Relaxed structures from a DFT study of these cases:
- tricarbonyl(trimethylenemethane)ruthenium adsorbed on a full inhibitor layer of 1,2,4-triazole (bound by triazole + OH* → C2H2N3* + H2O; 3.4 per nm²) on amorphous SiO2 with 4.1 OH per nm²
- the reaction [C2H2N3]* + Ru(tmm)(CO)3 → [C2H2N3]Ru(tmm)(CO)2* + CO (Ru(tmm)(CO)3 = tricarbonyl(trimethylenemethane)ruthenium) at a full inhibitor layer of 1,2,4-triazole (bound by triazole + OH* → C2H2N3* + H2O; 3.4 per nm²) on amorphous SiO2 with 4.1 OH per nm²
- the reaction O-H* + Ru(tmm)(CO)3 → O-Ru(CO)3(tmm·H)* (Ru(tmm)(CO)3 = tricarbonyl(trimethylenemethane)ruthenium) at a full inhibitor layer of 1,2,4-triazole (bound by triazole + OH* → C2H2N3* + H2O; 3.4 per nm²) on amorphous SiO2 with 4.1 OH per nm²
- tricarbonyl(trimethylenemethane)ruthenium adsorbed on a full inhibitor layer of 1,2,4-triazole (bound by triazole + OH* → C2H2N3* + H2O; 3.4 per nm²), less one molecule per cell, on amorphous SiO2 with 4.1 OH per nm²
- the reaction O-H* + Ru(tmm)(CO)3 → O-Ru(CO)3(tmm·H)* (Ru(tmm)(CO)3 = tricarbonyl(trimethylenemethane)ruthenium) at a full inhibitor layer of 1,2,4-triazole (bound by triazole + OH* → C2H2N3* + H2O; 3.4 per nm²), less one molecule per cell, on amorphous SiO2 with 4.1 OH per nm²
- the reaction [C2H2N3]* + Ru(tmm)(CO)3 → [C2H2N3]Ru(tmm)(CO)2* + CO (Ru(tmm)(CO)3 = tricarbonyl(trimethylenemethane)ruthenium) at a full inhibitor layer of 1,2,4-triazole (bound by triazole + OH* → C2H2N3* + H2O; 3.4 per nm²), less one molecule per cell, on amorphous SiO2 with 4.1 OH per nm²
- the reaction Ru(tmm)(CO)3 → Ru(tmm)(CO)2* + CO (Ru(tmm)(CO)3 = tricarbonyl(trimethylenemethane)ruthenium) at a full inhibitor layer of 1,2,4-triazole (bound by triazole + OH* → C2H2N3* + H2O; 3.4 per nm²), less one molecule per cell, on amorphous SiO2 with 4.1 OH per nm²

They can include metastable forms and reference structures, such as a clean host or a free molecule. Learned potentials proposed many of the starting structures, and made any amorphous part.

A slab (C15H22N12O59RuSi29), relaxed in r2SCAN+rVV10 with the first 34 atoms held:
138
Lattice="12.0481 0 0 -0.1842 12.0409 0 0 0 27.5" pbc="T T F"
H 6.495 8.504 6
H 1.397 2.37 6.221
H 5.891 4.253 6.189
H 11.44 11.547 6.235
O 0.269 11.591 6.618
O 0.771 2.226 6.933
O 8.161 3.645 7.092
H 10.633 4.226 7.212
Si 6.606 3.958 7.436
Si 6.571 8.685 7.449
Si 0.771 0.764 7.654
O 7.192 10.182 7.743
H 2.94 4.14 7.884
Si 9.444 3.98 8.027
O 5.941 2.668 8.148
O 7.549 7.546 8.092
O 5.076 8.57 8.086
O 2.237 0.405 8.21
O 6.488 5.182 8.481
O 9.145 0.083 8.704
O 11.695 0.874 8.784
O 9.067 5.368 8.81
O 3.884 10.753 8.875
O 9.703 2.679 8.951
Si 7.654 6.183 8.968
Si 7.948 10.878 9
Si 3.326 0.06 9.347
Si 10.2 1.178 9.301
Si 4.285 9.267 9.312
O 8.806 9.659 9.647
O 2.968 8.441 9.835
O 6.863 11.426 10.101
O 5.329 9.28 10.562
O 2.308 11.819 10.685
Si 3.003 4.301 9.329
O 2.991 5.894 9.482
O 4.474 1.165 9.664
Si 5.357 2.524 9.668
O 4.373 3.752 9.981
O 1.795 3.585 10.141
O 7.295 6.476 10.508
Si 2.832 7.032 10.586
O 6.507 2.657 10.825
O 10.317 1.083 10.902
Si 9.218 9.442 11.196
O 1.389 6.801 11.297
O 10.731 9.912 11.404
O 11.723 3.264 11.538
O 4.11 7.065 11.59
Si 1.291 3.303 11.655
Si 7.128 11.468 11.715
O 9.037 3.158 11.757
O 8.989 7.953 11.763
Si 10.45 2.353 11.914
Si 4.973 8.409 11.929
Si 7.594 2.462 12.011
Si 7.657 7.039 11.973
Si 1.99 0.29 12.128
O 7.881 0.876 12.07
O 8.246 10.384 12.076
O 1.959 1.924 12.218
O 0.299 11.816 12.232
O 6.406 7.951 12.531
O 1.677 4.568 12.632
Si 1.13 6.107 12.746
Si 11.487 10.546 12.68
O 5.959 11.195 12.824
O 4.007 9.262 12.905
O 7.947 5.853 12.995
O 4.952 4.975 13.05
O 0.385 9.347 13.193
O 11.657 6.089 13.325
O 2.709 11.589 13.252
O 10.773 1.765 13.378
O 7.152 2.796 13.553
O 10.404 11.145 13.74
O 1.897 7.127 13.764
Si 3.314 10.268 13.974
C 5.04 5.382 14.11
H 8.382 9.22 14.137
Si 1.113 8.458 14.336
Si 10.332 0.579 14.363
O 9.4 4.183 14.44
Si 8.456 5.519 14.521
Si 5.879 11.351 14.451
O 8.789 0.867 14.726
Si 7.474 1.81 14.811
H 0.596 3.754 14.771
Si 11.143 6.541 14.827
O 6.179 0.851 14.896
O 9.554 6.731 14.868
O 2.264 9.443 14.905
O 4.479 10.776 14.969
C 8.199 9.68 15.091
H 9.485 3.805 15.348
O -0.084 7.886 15.267
N 7.15 10.509 15.315
N 0.584 0.402 15.613
O 7.288 5.38 15.562
C 0.341 4.138 15.746
N 11.29 0.642 15.81
N 11.685 5.282 15.931
Ru 5.26 5.608 16.006
H 6.337 8.332 16.04
C 4.707 3.779 16.188
N 8.923 9.528 16.177
O 4.153 2.789 16.325
C 3.491 6.076 16.326
N 7.629 2.491 16.426
O 2.425 6.416 16.565
C 5.669 7.738 16.646
N 7.198 10.912 16.635
C 1.041 0.299 16.844
N 8.787 3.119 16.81
H 4.695 8.184 16.817
N 0.637 3.573 16.897
H 2.088 0.128 17.044
H 8.298 7.303 17.018
C 11.052 0.64 17.143
C 8.27 10.295 17.088
N 11.506 5.466 17.277
H 6.009 1.643 17.534
H 10.067 0.796 17.555
C 6.931 2.2 17.553
C 6.259 6.901 17.632
N 0.107 0.43 17.823
C 0.074 4.422 17.796
C 7.737 6.88 17.844
C 8.675 3.203 18.118
H 8.101 5.877 18.056
H 8.591 10.399 18.113
C 5.477 5.931 18.278
N 7.546 2.648 18.626
H 4.448 6.13 18.552
H 9.439 3.673 18.717
H 7.927 7.498 18.73
H 0.123 4.265 18.864
H 5.981 5.183 18.88

A slab (C15H22N12O59RuSi29), relaxed in r2SCAN+rVV10 with the first 34 atoms held:
138
Lattice="12.0481 0 0 -0.1842 12.0409 0 0 0 27.5" pbc="T T F"
H 6.495 8.504 6
H 1.397 2.37 6.221
H 5.891 4.253 6.189
H 11.44 11.547 6.235
O 0.269 11.591 6.618
O 0.771 2.226 6.933
O 8.161 3.645 7.092
H 10.633 4.226 7.212
Si 6.606 3.958 7.436
Si 6.571 8.685 7.449
Si 0.771 0.764 7.654
O 7.192 10.182 7.743
H 2.94 4.14 7.884
Si 9.444 3.98 8.027
O 5.941 2.668 8.148
O 7.549 7.546 8.092
O 5.076 8.57 8.086
O 2.237 0.405 8.21
O 6.488 5.182 8.481
O 9.145 0.083 8.704
O 11.695 0.874 8.784
O 9.067 5.368 8.81
O 3.884 10.753 8.875
O 9.703 2.679 8.951
Si 7.654 6.183 8.968
Si 7.948 10.878 9
Si 3.326 0.06 9.347
Si 10.2 1.178 9.301
Si 4.285 9.267 9.312
O 8.806 9.659 9.647
O 2.968 8.441 9.835
O 6.863 11.426 10.101
O 5.329 9.28 10.562
O 2.308 11.819 10.685
Si 3.007 4.299 9.332
O 3.034 5.895 9.47
O 4.475 1.157 9.661
Si 5.357 2.513 9.655
O 4.369 3.733 9.992
O 1.784 3.62 10.154
O 7.32 6.465 10.518
Si 2.858 7.025 10.579
O 6.556 2.629 10.745
O 10.337 1.092 10.907
Si 9.202 9.471 11.21
O 1.413 6.795 11.28
O 10.689 10.023 11.417
O 11.739 3.258 11.591
O 4.129 7.048 11.6
Si 1.306 3.326 11.679
O 9.026 7.964 11.746
Si 7.112 11.484 11.712
O 9.051 3.152 11.785
Si 5.001 8.392 11.923
Si 10.463 2.339 11.954
Si 7.593 2.463 11.97
Si 7.701 7.046 11.973
Si 2.009 0.316 12.124
O 7.903 0.877 12.087
O 8.176 10.354 12.094
O 1.997 1.944 12.206
O 0.323 11.852 12.325
O 6.432 7.933 12.523
O 1.715 4.588 12.645
Si 1.177 6.124 12.742
Si 11.413 10.634 12.725
O 5.891 11.273 12.774
O 4.06 9.261 12.917
O 8.041 5.877 13.007
O 0.253 9.386 13.245
O 2.775 11.636 13.228
O 11.706 6.112 13.331
O 10.756 1.772 13.434
O 6.984 2.877 13.418
O 1.902 7.207 13.732
O 10.295 11.247 13.731
Si 3.347 10.301 13.934
Si 1.107 8.528 14.309
Si 10.174 0.641 14.435
Si 5.895 11.409 14.404
Si 8.517 5.583 14.539
O 9.137 4.087 14.576
O 6.189 0.884 14.846
O 8.708 1.21 14.802
Si 7.336 2.041 14.775
O 2.259 9.52 14.833
Si 11.296 6.538 14.861
O 9.713 6.643 14.935
O 4.509 10.788 14.968
H 9.886 3.929 15.204
N 7.029 10.31 15.177
O 0.003 7.906 15.327
H 5.766 8.578 15.285
C 4.103 5.853 15.431
C 6.715 9.035 15.507
O 7.301 5.828 15.56
N 8.296 10.567 15.633
O 4.188 6.86 15.932
N 10.944 0.521 15.989
N 11.931 5.38 16.007
H 7.407 6.686 16.036
N 11.503 4.076 16.066
N 7.707 8.457 16.143
N -0.157 11.795 16.143
N 7.051 2.929 16.241
H 4.939 3.296 16.213
C 8.655 9.434 16.193
O 2.756 1.559 16.612
H 9.625 9.308 16.649
C 5.877 3.396 16.738
C 3.322 0.594 16.882
C 0.895 5.528 16.905
C 0.243 3.545 16.983
H 1.389 6.473 17.069
C 10.451 0.816 17.221
N 8.041 3.19 17.155
H 0.171 2.512 17.279
H 9.57 1.427 17.362
Ru 4.153 11.136 17.433
H 7.073 0.018 17.512
N 1.143 4.4 17.527
C -0.048 11.709 17.454
C 2.844 9.792 17.553
O 2.092 8.943 17.769
N 6.051 3.953 17.913
H 0.762 11.175 17.922
C 6.18 0.235 18.09
C 7.385 3.8 18.121
H 6.56 9.642 18.051
N 11.211 0.303 18.162
H 6.002 1.275 18.329
C 5.667 9.923 18.594
H 7.888 4.14 19.014
C 5.507 11.282 18.985
H 5.226 9.147 19.207
C 4.199 11.581 19.518
H 4.14 0.571 19.745
H 3.713 10.84 20.141

A slab (C14H22N12O58RuSi29), relaxed in r2SCAN+rVV10 with the first 34 atoms held:
136
Lattice="12.0481 0 0 -0.1842 12.0409 0 0 0 27.5" pbc="T T F"
H 6.495 8.504 6
H 1.397 2.37 6.221
H 5.891 4.253 6.189
H 11.44 11.547 6.235
O 0.269 11.591 6.618
O 0.771 2.226 6.933
O 8.161 3.645 7.092
H 10.633 4.226 7.212
Si 6.606 3.958 7.436
Si 6.571 8.685 7.449
Si 0.771 0.764 7.654
O 7.192 10.182 7.743
H 2.94 4.14 7.884
Si 9.444 3.98 8.027
O 5.941 2.668 8.148
O 7.549 7.546 8.092
O 5.076 8.57 8.086
O 2.237 0.405 8.21
O 6.488 5.182 8.481
O 9.145 0.083 8.704
O 11.695 0.874 8.784
O 9.067 5.368 8.81
O 3.884 10.753 8.875
O 9.703 2.679 8.951
Si 7.654 6.183 8.968
Si 7.948 10.878 9
Si 3.326 0.06 9.347
Si 10.2 1.178 9.301
Si 4.285 9.267 9.312
O 8.806 9.659 9.647
O 2.968 8.441 9.835
O 6.863 11.426 10.101
O 5.329 9.28 10.562
O 2.308 11.819 10.685
Si 3.005 4.299 9.333
O 3.028 5.894 9.472
O 4.475 1.157 9.661
Si 5.356 2.514 9.655
O 4.367 3.733 9.992
O 1.782 3.618 10.155
O 7.319 6.465 10.518
Si 2.859 7.025 10.58
O 6.554 2.63 10.746
O 10.338 1.093 10.907
Si 9.203 9.469 11.209
O 1.417 6.796 11.289
O 10.692 10.015 11.419
O 11.738 3.26 11.598
O 4.133 7.047 11.598
Si 1.305 3.325 11.681
O 9.026 7.962 11.744
Si 7.113 11.482 11.712
O 9.05 3.15 11.786
Si 5.002 8.392 11.923
Si 10.462 2.338 11.956
Si 7.593 2.462 11.97
Si 7.701 7.046 11.972
Si 2.006 0.313 12.124
O 7.903 0.876 12.085
O 8.18 10.355 12.094
O 1.994 1.941 12.207
O 0.322 11.846 12.324
O 6.434 7.935 12.522
O 1.722 4.585 12.648
Si 1.186 6.122 12.75
Si 11.416 10.626 12.728
O 5.893 11.269 12.775
O 4.058 9.263 12.915
O 8.042 5.877 13.006
O 0.258 9.379 13.25
O 2.77 11.636 13.229
O 11.714 6.109 13.337
O 10.754 1.766 13.435
O 6.982 2.872 13.419
O 1.913 7.199 13.743
O 10.298 11.239 13.734
Si 3.344 10.3 13.933
Si 1.114 8.52 14.313
Si 10.173 0.634 14.435
Si 5.892 11.402 14.404
Si 8.523 5.581 14.536
O 9.148 4.088 14.568
O 6.189 0.876 14.849
O 8.705 1.199 14.801
Si 7.334 2.035 14.775
O 2.263 9.516 14.838
Si 11.3 6.533 14.866
O 9.717 6.646 14.934
O 4.502 10.791 14.967
H 9.89 3.929 15.206
N 7.012 10.294 15.185
O 0.01 7.899 15.334
H 5.74 8.566 15.316
C 6.693 9.022 15.53
O 7.31 5.815 15.56
N 8.283 10.547 15.628
N 10.94 0.514 15.99
N 11.926 5.372 16.014
H 7.403 6.668 16.043
N 11.469 4.078 16.089
N -0.138 11.821 16.14
N 7.06 2.936 16.235
H 4.97 3.421 16.201
N 7.686 8.446 16.164
C 8.641 9.418 16.197
O 2.771 1.586 16.602
H 9.612 9.291 16.65
C 5.909 3.458 16.733
C 3.331 0.621 16.88
C 0.886 5.511 16.916
C 0.189 3.545 17.023
H 1.403 6.446 17.068
C 10.434 0.779 17.224
N 8.058 3.139 17.155
H 0.088 2.52 17.336
H 9.535 1.363 17.368
Ru 4.157 11.161 17.442
H 7.073 0.041 17.505
C -0.031 11.725 17.45
N 1.103 4.389 17.559
C 2.85 9.816 17.568
O 2.101 8.963 17.782
N 6.105 3.987 17.917
H 0.795 11.213 17.915
C 6.183 0.265 18.087
C 7.429 3.766 18.127
H 6.561 9.673 18.066
N 11.207 0.279 18.162
H 6.005 1.308 18.313
C 5.672 9.959 18.611
H 7.946 4.07 19.025
C 5.512 11.321 18.991
H 5.233 9.188 19.231
C 4.204 11.625 19.522
H 4.146 0.617 19.74
H 3.72 10.89 20.154

A slab (C15H22N12O59RuSi29), relaxed in r2SCAN+rVV10 with the first 34 atoms held:
138
Lattice="12.0481 0 0 -0.1842 12.0409 0 0 0 27.5" pbc="T T F"
H 6.495 8.504 6
H 1.397 2.37 6.221
H 5.891 4.253 6.189
H 11.44 11.547 6.235
O 0.269 11.591 6.618
O 0.771 2.226 6.933
O 8.161 3.645 7.092
H 10.633 4.226 7.212
Si 6.606 3.958 7.436
Si 6.571 8.685 7.449
Si 0.771 0.764 7.654
O 7.192 10.182 7.743
H 2.94 4.14 7.884
Si 9.444 3.98 8.027
O 5.941 2.668 8.148
O 7.549 7.546 8.092
O 5.076 8.57 8.086
O 2.237 0.405 8.21
O 6.488 5.182 8.481
O 9.145 0.083 8.704
O 11.695 0.874 8.784
O 9.067 5.368 8.81
O 3.884 10.753 8.875
O 9.703 2.679 8.951
Si 7.654 6.183 8.968
Si 7.948 10.878 9
Si 3.326 0.06 9.347
Si 10.2 1.178 9.301
Si 4.285 9.267 9.312
O 8.806 9.659 9.647
O 2.968 8.441 9.835
O 6.863 11.426 10.101
O 5.329 9.28 10.562
O 2.308 11.819 10.685
Si 3.01 4.3 9.331
O 3.032 5.896 9.472
O 4.476 1.159 9.66
Si 5.361 2.513 9.664
O 4.371 3.736 9.991
O 1.785 3.625 10.152
O 7.298 6.465 10.514
Si 2.862 7.026 10.579
O 6.53 2.629 10.794
O 10.334 1.096 10.903
Si 9.198 9.447 11.205
O 1.418 6.8 11.287
O 10.703 9.948 11.402
O 11.716 3.287 11.558
O 4.128 7.05 11.603
Si 1.284 3.325 11.666
O 9.008 7.943 11.742
Si 7.121 11.473 11.718
O 9.037 3.15 11.799
Si 10.457 2.35 11.936
Si 4.984 8.406 11.93
Si 7.59 2.44 12.005
Si 7.669 7.048 11.969
Si 1.977 0.311 12.112
O 7.93 0.863 12.064
O 8.193 10.347 12.091
O 1.954 1.939 12.2
O 0.288 11.835 12.236
O 6.416 7.949 12.527
O 1.688 4.578 12.652
Si 1.174 6.12 12.739
Si 11.445 10.588 12.68
O 5.924 11.279 12.808
O 4.021 9.274 12.902
O 7.992 5.877 13.006
O 0.33 9.372 13.201
O 2.701 11.619 13.23
O 11.689 6.138 13.305
O 10.805 1.765 13.398
O 7.032 2.783 13.498
O 10.349 11.184 13.72
O 1.912 7.165 13.76
Si 3.323 10.313 13.943
Si 1.139 8.513 14.299
Si 10.28 0.604 14.387
Si 5.884 11.359 14.448
O 9.186 4.124 14.516
Si 8.497 5.587 14.525
O 8.797 1.064 14.775
Si 7.441 1.923 14.829
Si 11.253 6.579 14.815
O 9.675 6.688 14.912
O 2.271 9.495 14.877
O 4.46 10.83 14.947
O 6.28 0.802 14.976
H 9.843 3.958 15.239
N 6.95 10.197 15.234
O -0.005 7.918 15.302
H 5.585 8.554 15.465
O 7.307 5.756 15.581
N 0.495 0.237 15.739
C 6.561 8.97 15.655
N 8.233 10.41 15.67
N 11.206 0.539 15.861
N 11.874 5.392 15.974
H 7.329 6.599 16.094
N 11.294 4.171 16.189
N 7.422 2.789 16.337
N 7.522 8.375 16.323
C 8.524 9.297 16.304
H 5.465 3.606 16.576
C 0.939 5.469 16.729
O 3.79 1.503 16.832
H 1.593 6.324 16.757
H 9.486 9.143 16.769
C 6.444 3.451 16.998
C 0.667 12.033 16.986
N 8.552 2.793 17.128
C 0.035 3.587 17.059
C 10.856 0.423 17.164
H 1.685 11.782 17.241
C 3.384 2.396 17.445
N 1.101 4.352 17.413
H 9.852 0.619 17.507
H 11.906 2.603 17.463
O 4.477 6.093 17.538
N 11.897 0.093 17.902
C 3.866 5.19 17.92
C 6.084 11.713 18.017
C 8.147 3.453 18.194
N 6.859 3.876 18.168
O 6.6 0.583 18.589
Ru 2.812 3.775 18.584
H 8.809 3.627 19.029
H 2.033 1.417 20.028
C 1.747 2.461 20.052
H 0.681 2.652 20.121
H 4.392 2.161 20.255
C 4.035 3.183 20.292
C 2.247 4.781 20.511
C 2.652 3.416 20.613
H 4.774 3.924 20.57
H 1.191 5.019 20.579
H 2.933 5.554 20.834

A slab (C14H22N12O58RuSi29), relaxed in r2SCAN+rVV10 with the first 34 atoms held:
136
Lattice="12.0481 0 0 -0.1842 12.0409 0 0 0 27.5" pbc="T T F"
H 6.495 8.504 6
H 1.397 2.37 6.221
H 5.891 4.253 6.189
H 11.44 11.547 6.235
O 0.269 11.591 6.618
O 0.771 2.226 6.933
O 8.161 3.645 7.092
H 10.633 4.226 7.212
Si 6.606 3.958 7.436
Si 6.571 8.685 7.449
Si 0.771 0.764 7.654
O 7.192 10.182 7.743
H 2.94 4.14 7.884
Si 9.444 3.98 8.027
O 5.941 2.668 8.148
O 7.549 7.546 8.092
O 5.076 8.57 8.086
O 2.237 0.405 8.21
O 6.488 5.182 8.481
O 9.145 0.083 8.704
O 11.695 0.874 8.784
O 9.067 5.368 8.81
O 3.884 10.753 8.875
O 9.703 2.679 8.951
Si 7.654 6.183 8.968
Si 7.948 10.878 9
Si 3.326 0.06 9.347
Si 10.2 1.178 9.301
Si 4.285 9.267 9.312
O 8.806 9.659 9.647
O 2.968 8.441 9.835
O 6.863 11.426 10.101
O 5.329 9.28 10.562
O 2.308 11.819 10.685
Si 3.009 4.3 9.331
O 3.031 5.896 9.472
O 4.476 1.158 9.66
Si 5.361 2.514 9.663
O 4.37 3.736 9.99
O 1.784 3.624 10.151
O 7.296 6.468 10.512
Si 2.863 7.027 10.579
O 6.53 2.631 10.793
O 10.332 1.095 10.903
Si 9.2 9.448 11.204
O 1.419 6.8 11.288
O 10.706 9.947 11.4
O 11.716 3.284 11.559
O 4.129 7.05 11.603
Si 1.284 3.324 11.666
O 9.007 7.944 11.742
Si 7.122 11.472 11.718
O 9.036 3.15 11.799
Si 10.456 2.349 11.937
Si 4.984 8.407 11.93
Si 7.588 2.442 12.005
Si 7.668 7.05 11.968
Si 1.978 0.311 12.113
O 7.923 0.864 12.066
O 8.199 10.35 12.091
O 1.956 1.94 12.2
O 0.289 11.836 12.233
O 6.417 7.951 12.529
O 1.689 4.578 12.651
Si 1.174 6.119 12.739
Si 11.446 10.589 12.677
O 5.928 11.267 12.811
O 4.019 9.273 12.903
O 7.99 5.875 13
O 0.332 9.372 13.2
O 2.7 11.618 13.23
O 11.689 6.136 13.304
O 10.801 1.766 13.4
O 7.03 2.787 13.498
O 10.353 11.185 13.718
O 1.911 7.163 13.761
Si 3.321 10.311 13.943
Si 1.138 8.512 14.298
Si 10.275 0.602 14.386
Si 5.881 11.359 14.45
O 9.179 4.126 14.52
Si 8.492 5.589 14.521
O 8.791 1.061 14.772
Si 7.436 1.923 14.827
Si 11.249 6.578 14.813
O 9.671 6.69 14.906
O 2.269 9.494 14.878
O 4.457 10.828 14.95
O 6.273 0.804 14.968
H 9.833 3.964 15.246
O -0.008 7.917 15.299
N 6.938 10.207 15.262
O 7.299 5.768 15.572
H 5.552 8.595 15.58
N 8.249 10.391 15.618
N 0.492 0.256 15.737
C 6.546 8.99 15.714
N 11.201 0.54 15.861
N 11.861 5.391 15.976
H 7.328 6.607 16.09
N 11.269 4.179 16.202
C 8.551 9.278 16.247
N 7.417 2.789 16.335
N 7.53 8.38 16.334
H 5.481 3.658 16.551
O 3.768 1.577 16.667
C 0.931 5.46 16.723
H 1.596 6.307 16.741
H 9.532 9.108 16.662
C 0.852 0.007 16.981
C 6.448 3.47 16.988
N 8.535 2.755 17.142
C 0.009 3.59 17.07
C 10.852 0.409 17.163
H 1.688 11.807 17.235
C 3.379 2.433 17.341
N 1.087 4.345 17.411
H 9.845 0.589 17.507
H 11.872 2.61 17.478
O 4.463 6.107 17.569
N 11.897 0.088 17.898
C 3.852 5.197 17.931
C 8.133 3.415 18.209
N 6.856 3.873 18.169
Ru 2.813 3.752 18.552
H 8.789 3.566 19.054
H 2.082 1.327 19.908
C 1.779 2.364 19.976
H 4.428 2.102 20.144
H 0.71 2.531 20.063
C 4.055 3.115 20.226
H 4.784 3.855 20.531
C 2.242 4.672 20.52
C 2.672 3.312 20.567
H 1.182 4.887 20.605
H 2.916 5.445 20.868
